Relaxed surfaces of ScTaN2 (P63/mmc)

Miller indices refer to the conventional cell with roughly a = 3.1 Å, c = 10.6 Å. A slab's termination, or an adsorbate's site, needn't be the most stable one. Unless it was free, the lattice is the bulk crystal's, which may come from another functional.

A (10-10) slab with O added as an adsorbate (N32OSc16Ta16), relaxed in r2SCAN with the first 32 atoms held:
65
Lattice="6.1157 0 0 0 10.5906 0 0 0 26.3753" pbc="T T F"
Ta 1.529 7.943 6.445
Ta 4.587 7.943 6.445
N 0 6.599 7.078
N 3.058 6.599 7.078
N 0 9.287 7.078
N 3.058 9.287 7.078
Sc 1.529 5.311 7.975
Sc 4.587 5.311 7.975
Sc 1.529 10.575 7.975
Sc 4.587 10.575 7.975
N 0 1.297 8.845
N 3.058 1.297 8.845
N 0 3.998 8.845
N 3.058 3.998 8.845
Ta 0 7.943 8.909
Ta 3.058 7.943 8.909
Ta 1.529 2.648 9.674
Ta 4.587 2.648 9.674
N 1.529 6.603 9.744
N 4.587 6.603 9.744
N 1.529 9.283 9.744
N 4.587 9.283 9.744
Sc 0 0.001 10.614
Sc 3.058 0.001 10.614
Sc 0 5.294 10.614
Sc 3.058 5.294 10.614
N 1.529 1.323 11.465
N 4.587 1.323 11.465
N 1.529 3.972 11.465
N 4.587 3.972 11.465
Ta 1.529 7.943 11.545
Ta 4.587 7.943 11.545
Ta 0 2.648 12.336
Ta 3.058 2.648 12.336
N 0 6.618 12.412
N 3.058 6.618 12.412
N 0 9.268 12.412
N 3.058 9.268 12.412
Sc 4.587 0.003 13.257
Sc 1.529 5.299 13.257
Sc 4.587 5.293 13.257
Sc 1.529 10.587 13.257
N 3.061 1.306 14.131
N 6.112 1.306 14.131
N 3.061 3.989 14.131
N 6.112 3.989 14.131
Ta 0.001 7.943 14.204
Ta 3.056 7.943 14.204
Ta 1.529 2.648 14.959
Ta 4.587 2.648 14.994
N 1.529 6.591 15.024
N 4.587 6.592 15.028
N 1.529 9.296 15.025
N 4.587 9.294 15.028
Sc 3.067 0.035 15.893
Sc 6.106 0.035 15.893
Sc 3.067 5.261 15.893
Sc 6.107 5.261 15.893
N 1.529 1.3 16.688
N 1.529 3.997 16.688
N 4.586 1.315 16.823
N 4.587 3.981 16.823
Ta 0.064 2.648 17.526
Ta 2.994 2.649 17.527
O 1.528 2.647 18.884
